Relaxed structures: amorphous Si84Zr16 oxynitride with 80% N

A learned potential made each cell by melting and quenching, and DFT then relaxed it at 0 K.

A cell of the glass, with its volume free (N48O12Si35Zr7), relaxed in r2SCAN+rVV10:
102
Lattice="10.5818 0 0 0 10.5818 0 0 0 10.5818" pbc="T T T"
Si 10.444 5.907 0.029
Si 7.924 9.717 0.088
N 6.232 10.193 0.179
N 1.534 5.423 0.432
Zr 3.572 3.943 0.652
Si 4.173 6.879 0.731
N 5.465 2.93 0.784
O 1.11 0.848 1.048
N 5.795 7.059 0.982
O 9.204 1.895 1.191
Si 2.711 1.358 1.299
O 9.078 9.494 1.423
N 2.918 7.829 1.514
N 3.73 0.051 1.62
N 9.698 6.335 1.558
Si 8.68 7.737 1.575
Si 5.443 10.385 1.682
N 3.792 5.534 1.774
Si 2.229 6.236 1.866
Si 6.129 2.425 2.249
N 2.917 2.768 2.209
O 5.184 8.943 2.44
Si 3.133 9.243 2.513
N 6.362 0.781 2.645
Si 9.075 2.628 2.716
Si 6.049 7.515 2.661
Zr 10.407 10.478 2.693
N 7.522 3.304 2.772
N 7.668 7.831 2.903
Si 10.227 5.559 3.07
N 1.598 9.692 3.081
N 1.319 5.907 3.197
N 10.206 3.805 3.312
N 5.205 2.801 3.724
N 9.508 1.353 3.848
Si 3.473 3.122 3.829
N 5.165 7.007 4.086
O 9.442 6.348 4.242
O 3.594 9.167 4.228
Si 6.778 3.486 4.348
O 10.103 9.201 4.372
N 3.582 4.718 4.526
N 2.124 2.279 4.692
Si 2.075 5.553 4.715
Si 0.543 3.181 4.802
Zr 5.957 0.879 4.868
Si 4.953 8.482 4.92
N 6.31 9.464 4.884
N 6.655 4.975 4.972
Zr 8.168 8.602 4.96
Si 5.057 5.532 5.053
Zr 1.545 9.047 5.077
N 7.399 2.259 5.357
Si 8.94 1.512 5.547
N 2.125 7.04 5.501
N 0.985 4.603 5.611
O 4.341 1.356 5.912
Zr 8.882 5.525 6.01
Si 2.732 1.501 6.127
N 10.122 2.649 6.157
N 7.597 7.17 6.268
N 8.658 0.046 6.357
O 4.629 8.283 6.501
N 2.207 10.492 6.47
N 4.94 5.692 6.839
Si 1.393 6.693 6.983
O 10.386 6.348 7.113
Si 6.591 6.176 7.3
N 2.473 2.467 7.562
N 7.683 4.939 7.677
N 1.596 8.256 7.675
Zr 0.624 3.621 7.775
Si 5.407 8.601 7.886
Si 8.37 10.125 7.94
Si 2.528 9.703 7.981
N 2.158 5.493 8.082
N 6.648 9.782 8.107
O 9.469 8.895 8.198
Si 3.986 5.449 8.265
N 6.09 7.185 8.644
N 4.164 9.581 8.671
Si 3.664 2.391 8.76
Si 0.371 8.711 8.82
N 5.199 1.601 8.908
N 4.488 3.945 9.096
Si 8.237 4.566 9.213
N 1.317 10.16 9.193
Si 5.523 10.56 9.197
N 10.535 2.159 9.325
N 9.88 4.797 9.481
N 8.607 0.265 9.588
N 7.715 2.942 9.583
Si 1.992 6.409 9.616
N 3.696 6.571 9.673
Si 5.985 2.895 9.756
Si 1.146 1.119 9.902
N 0.552 7.355 9.857
Si 9.009 1.886 10.071
N 2.705 1.938 10.178
Si 6.794 6.947 10.182
O 7.324 5.423 10.273
N 8.069 7.999 10.551

A cell of the glass, with its volume free (N48O12Si36Zr6), relaxed in r2SCAN+rVV10:
102
Lattice="10.5879 0 0 0 10.5879 0 0 0 10.5879" pbc="T T T"
Si 1.169 9.87 0.163
N 3.803 6.187 0.307
N 2.446 8.821 0.458
N 1.583 4.856 0.833
Si 9.4 7.753 0.779
N 5.279 8.823 0.896
Si 6.625 2.141 1.138
O 9.573 4.458 1.079
Si 3.811 9.697 1.062
Si 6.483 7.673 1.225
Si 9.837 1.36 1.417
N 8.054 8.552 1.43
N 0.545 0.175 1.464
N 8.005 0.826 1.613
Si 3.693 2.699 1.641
Si 2.99 5.518 1.661
Si 0.226 5.281 1.778
O 10.21 6.842 1.826
N 5.158 1.728 1.951
N 7.095 3.545 1.976
N 4.076 4.276 2.165
N 3.289 10.422 2.445
N 2.44 6.804 2.536
N 2.282 2.272 2.624
Si 7.899 9.879 2.61
Si 1.809 0.599 2.651
N 6.073 6.944 2.691
N 10.142 2.258 2.82
Zr 5.89 4.903 3.012
N 0.413 4.704 3.382
Si 0.977 3.052 3.492
Zr 5.078 0.519 3.624
Zr 8.208 2.869 3.559
N 6.499 9.537 3.57
O 9.134 10.108 3.65
Si 5.739 8.003 4.031
O 1.061 0.303 4.064
Si 2.858 7.233 4.053
O 3.916 5.977 4.444
N 4.074 8.559 4.425
N 7.329 4.416 4.531
Si 10.165 0.194 4.729
N 6.695 1.875 4.899
Zr 10.586 5.708 5.141
N 1.35 2.846 5.218
N 1.485 7.244 5.165
N 3.856 0.743 5.317
O 8.928 6.697 5.343
N 6.17 6.923 5.421
N 9.359 1.612 5.584
Si 6.444 3.513 5.673
N 4.863 4.099 5.837
Si 4.811 5.831 5.78
Si 3.852 9.7 5.782
N 10.567 9.713 5.953
Zr 3.296 2.547 6.175
Si 7.677 1.61 6.335
Si 10.579 2.739 6.264
Si 7.664 7.088 6.279
Si 1.127 8.456 6.311
O 10.009 4.247 6.382
N 7.98 8.722 6.732
N 2.661 9.002 6.87
N 5.106 9.184 6.89
O 3.996 6.499 6.994
N 7.167 3.09 7.182
Si 9.525 9.328 7.243
Si 6.66 9.544 7.432
N 7.166 0.537 7.476
Si 3.964 8.036 7.485
N 10.584 7.977 7.595
O 0.434 2.155 7.725
O 7.466 6.309 7.738
N 3.691 1.984 8.09
N 2.603 4.461 8.534
N 9.581 10.515 8.519
Si 6.764 3.441 8.872
Si 0.095 1.158 8.954
Si 3.766 3.463 9.092
N 5.295 4.4 9.124
N 4.286 7.787 9.141
N 6.723 9.262 9.141
Si 0.057 7.471 9.159
O 0.039 4.469 9.271
Si 7.852 6.064 9.324
N 1.551 0.432 9.512
Zr 7.792 0.415 9.51
Si 3.194 1.126 9.505
N 8.056 4.378 9.471
N 1.508 6.75 9.489
Si 1.534 4.987 9.655
Si 5.074 5.961 9.845
Si 5.214 9.184 9.801
N 9.19 6.938 9.864
N 6.697 2.118 9.999
N 4.206 10.507 10.1
Si 9.481 3.798 10.185
Si 2.874 7.43 10.207
N 9.783 2.024 10.305
N 6.577 6.555 10.434
O 10.522 8.751 10.436
N 3.403 2.526 10.533

A cell of the glass, with its volume free (N48O12Si35Zr7), relaxed in r2SCAN+rVV10:
102
Lattice="10.7048 0 0 0 10.7048 0 0 0 10.7048" pbc="T T T"
N 2.505 3.957 0.036
N 0.5 7.675 0.015
N 8.349 9.226 0.548
N 0.913 1.647 0.717
O 5.621 9.572 0.816
Zr 4.827 6.146 0.895
Si 7.393 4.958 1.008
O 8.633 1.896 1.067
N 6.943 6.619 1.124
N 5.891 4.165 1.238
O 3.088 10.237 1.489
Si 8.02 7.884 1.558
Si 1.986 4.418 1.736
N 0.389 4.995 1.694
Si 0.205 8.006 1.655
Zr 7.09 10.681 1.69
N 9.509 6.966 1.793
Si 4.481 9.468 2.015
N 4.268 7.805 2.15
N 8.454 4.476 2.336
N 3.197 5.467 2.263
Si 0.849 1.744 2.429
Si 8.723 2.78 2.424
O 10.325 9.415 2.398
Si 5.883 3.408 2.726
Si 9.796 5.529 2.718
N 2.003 2.998 2.775
N 1.509 7.916 2.842
Si 3.023 7.017 2.979
N 7.685 8.872 2.958
N 7.182 2.22 3.054
N 5.261 10.459 3.139
N 10.136 2.388 3.264
N 4.644 2.463 3.254
N 0.887 0.395 3.576
Si 9.03 9.445 3.739
Si 0.969 9.306 3.819
Si 3.167 2.761 3.943
O 5.874 4.776 3.867
Si 4.809 0.969 4.182
N 8.754 0.375 4.441
N 9.49 5.898 4.404
Si 10.327 1.169 4.506
N 3.577 6.742 4.634
Si 7.508 1.642 4.658
N 10.228 8.695 4.717
N 3.203 1.316 4.868
Si 4.642 5.444 4.859
O 3.574 4.05 5.141
Zr 7.635 5.184 5.2
N 2.078 9.456 5.201
N 6.023 1.269 5.419
N 8.122 3.112 5.373
Si 10.109 7.142 5.445
Si 2.031 0.39 5.745
N 0.479 1.254 6.026
N 5.675 5.611 6.174
N 0.858 6.594 6.235
Zr 2.686 7.814 6.206
O 8.793 7.317 6.49
N 1.442 3.685 6.757
Si 3.176 3.687 6.806
Si 8.192 3.168 7.046
Si 5.711 1.624 7.09
O 2.498 0.279 7.335
O 8.009 4.796 7.338
Si 1.248 5.336 7.286
Si 0.476 2.379 7.37
N 4.147 2.477 7.406
N 4.361 7.676 7.642
O 9.641 2.868 7.699
N 3.271 5.159 7.735
Si 5.015 6.084 7.688
N 5.124 0.265 7.911
N 7.052 2.302 7.879
Si 8.806 7.96 8.046
Si 3.641 1.015 8.242
O 10.24 8.732 8.283
O 1.925 8.045 8.358
N 7.655 9.118 8.49
N 0.919 5.364 8.944
Si 7.601 5.443 8.945
N 0.99 2.067 8.965
N 5.961 5.751 9.025
N 8.805 6.628 9.08
Si 3.418 7.839 9.062
Zr 5.769 9.67 9.286
N 9.453 0.564 9.449
Si 0.734 8.637 9.363
Si 2.544 5.185 9.509
Zr 8.087 2.127 9.784
N 3.789 9.245 9.804
Si 8.333 10.046 9.799
N 3.31 1.214 9.94
Si 0.284 0.814 9.982
N 1.22 10.113 10.018
N 3.369 6.507 10.098
N 6.973 0.484 10.205
N 8.196 4.408 10.237
Si 2.069 2.379 10.297
Zr 10.207 5.817 10.423
Si 2.831 10.363 10.586

A cell of the glass, with its volume free (N48O12Si35Zr7), relaxed in r2SCAN+rVV10:
102
Lattice="10.6875 0 0 0 10.6875 0 0 0 10.6875" pbc="T T T"
Si 2.698 0.107 0.113
O 6.038 4.815 0.195
Zr 7.445 9.102 0.237
Si 8.402 1.398 0.318
N 3.305 9.176 0.31
Si 10.564 10.267 0.833
O 1.154 3.23 0.855
N 9.193 7.058 0.939
N 7.613 2.749 1.157
N 3.69 3.994 1.297
N 9.61 0.85 1.428
N 2.737 1.155 1.481
Si 9.157 5.474 1.56
Si 2.465 2.847 1.735
Si 4.191 8.584 1.656
N 5.853 8.8 1.657
O 3.784 7.004 1.935
N 0.314 9.13 2.128
Si 9.601 8.143 2.233
O 10.477 4.98 2.375
N 8.313 9.177 2.405
O 7.924 4.956 2.52
Si 7.777 3.321 2.825
N 3.469 9.465 2.906
Si 3.097 0.426 2.98
Si 6.737 9.37 2.988
N 6.912 0.426 3.116
Zr 3.631 5.516 3.168
Zr 9.02 0.463 3.355
N 2.135 3.24 3.432
O 4.3 1.385 3.534
N 9.149 2.666 3.644
O 9.808 7.298 3.676
Zr 1.748 8.73 3.651
N 1.659 0.283 3.854
N 6.418 3.091 3.906
Si 5.873 1.422 3.997
Zr 0.074 3.848 3.973
N 2.095 6.42 4.213
N 5.371 5.823 4.377
N 6.387 8.627 4.5
Si 2.8 2.968 5.036
Si 5.753 4.254 5.018
O 4.196 3.748 5.105
Si 9.371 6.737 5.142
Si 6.293 7.049 5.136
N 9.506 10.295 5.243
N 7.817 6.145 5.335
Si 1.596 0.529 5.492
N 5.854 0.648 5.503
N 10.467 5.531 5.733
Si 1.581 5.831 5.721
Si 5.582 9.607 5.7
N 4.085 8.938 5.83
N 1.693 4.019 5.941
N 1.388 9.429 5.886
N 2.862 1.561 6.049
N 0.297 1.604 6.067
O 9.731 7.825 6.295
Si 10.385 9.26 6.289
Si 9.605 0.697 6.561
N 6.361 4.227 6.688
Si 2.746 8.599 6.673
Si 6.731 0.69 6.945
N 2.095 6.965 6.92
Si 0.824 2.906 7.047
Si 7.299 5.744 6.979
N 6.177 7.059 6.994
N 8.223 1.517 7.089
N 6.728 9.678 7.102
Si 10.104 5.23 7.519
N 9.95 3.534 7.589
N 10.189 10.189 7.706
N 5.692 1.514 8.055
Zr 3.412 1.92 8.142
Si 5.913 3.306 8.124
N 8.64 5.873 8.064
Si 6.484 8.323 8.139
O 2.843 9.249 8.203
Si 8.664 2.617 8.33
N 1.581 2.611 8.539
Si 1.617 6.848 8.588
N 0.636 5.461 8.716
N 7.322 3.449 9.008
N 4.465 3.687 9.002
O 0.594 8.083 8.956
N 5.356 9.143 9.246
Si 0.017 9.611 9.226
O 3.082 7.026 9.402
N 7.463 7.652 9.436
Si 5.541 0.313 9.483
Si 3.695 8.589 9.457
N 9.397 2.062 9.74
N 3.892 0.764 9.75
Si 8.636 6.491 9.785
Zr 0.259 3.51 9.856
N 1.077 10.575 10.282
N 7.023 0.423 10.354
N 9.491 9.518 10.407
Si 7.425 3.935 10.633
Si 4.574 4.171 10.605
N 8.843 4.91 10.612

A cell of the glass, with its volume free (N48O12Si36Zr6), relaxed in r2SCAN+rVV10:
102
Lattice="10.617 0 0 0 10.617 0 0 0 10.617" pbc="T T T"
N 0.045 9.183 0.22
O 2.687 9.851 0.216
N 1.669 2.911 0.258
O 4.016 4.175 0.451
Si 5.683 4.182 0.525
N 9.225 3.006 0.601
N 5.681 6.08 0.804
O 0.5 6.475 0.759
N 8.166 0.211 1.018
N 8.361 5.703 0.974
Si 0.146 2.451 1.071
N 0.346 0.777 1.172
Si 2.796 3.629 1.437
N 3.068 7.198 1.437
Si 9.731 10.178 1.352
O 7.097 8.216 1.696
Si 7.233 6.636 1.787
N 6.423 3.591 1.931
Si 1.607 6.482 1.932
Si 4.426 6.52 2.106
Zr 3.122 9.283 2.221
Zr 8.547 4.027 2.306
N 3.762 2.702 2.533
N 1.879 4.85 2.453
O 0.097 3.037 2.625
Zr 7.312 9.945 2.738
N 4.953 9.974 2.749
N 9.471 9.477 2.866
Si 5.144 3.68 3.036
O 1.132 7.733 2.963
N 4.616 5.246 3.21
N 2.476 0.163 3.44
N 9.867 5.386 3.446
N 7.298 6.134 3.537
N 4.852 7.524 3.496
Si 0.602 4.353 3.562
O 6.599 1.009 3.815
Zr 4.31 1.2 3.792
Si 10.521 8.526 3.78
O 8.618 3.107 4.245
Si 5.67 6.175 4.228
Si 5.107 9.012 4.215
N 5.591 3.336 4.624
Si 8.827 6.188 4.569
N 6.68 9.07 4.792
O 0.817 9.376 4.835
N 9.638 7.697 4.979
Si 2.195 10.219 5.009
N 0.614 3.898 5.248
N 3.811 9.484 5.318
Zr 7.157 2.146 5.354
Si 9.481 3.746 5.623
N 3.77 1.883 5.737
N 8.485 5.167 5.946
O 5.57 6.067 5.881
Si 4.594 3.323 6.016
N 3.421 4.55 6.337
Si 7.015 9.333 6.404
N 1.91 0.35 6.506
Si 9.822 8.685 6.459
O 7.415 0.378 6.632
N 8.872 2.56 6.654
Si 1.633 4.337 6.695
Si 4.003 8.903 6.942
Si 4.21 5.928 6.992
N 3.29 7.356 6.995
N 9.854 10.455 7.001
Si 2.764 1.711 7.053
N 8.251 8.324 7.082
N 5.867 2.973 7.21
Si 8.809 1.08 7.414
N 1.069 5.699 7.405
N 0.668 8.56 7.371
N 5.631 9.141 7.384
Zr 7.095 4.861 7.633
Si 0.816 10.314 7.615
N 1.561 2.883 7.656
Si 1.664 7.176 7.702
O 3.304 9.62 8.28
N 5.042 5.691 8.444
N 3.649 1.979 8.648
Si 5.379 2.179 8.798
Si 8.231 8.011 8.755
N 8.68 4.454 8.972
Si 5.809 9.569 9.045
N 1.161 0.656 9.084
N 8.483 1.448 9.069
Si 2.01 2.297 9.232
N 7.221 6.664 9.178
N 9.597 7.176 9.382
N 1.903 7.626 9.416
N 7.482 9.349 9.444
N 5.909 0.634 9.504
Si 3.185 8.682 9.648
Si 5.566 6.725 9.685
Si 8.294 3.023 9.784
N 6.399 3.316 9.817
Si 8.631 5.854 9.933
N 4.853 8.322 9.878
Si 7.6 0.319 10.037
Si 0.371 7.62 10.223
Si 1.091 10.493 10.562
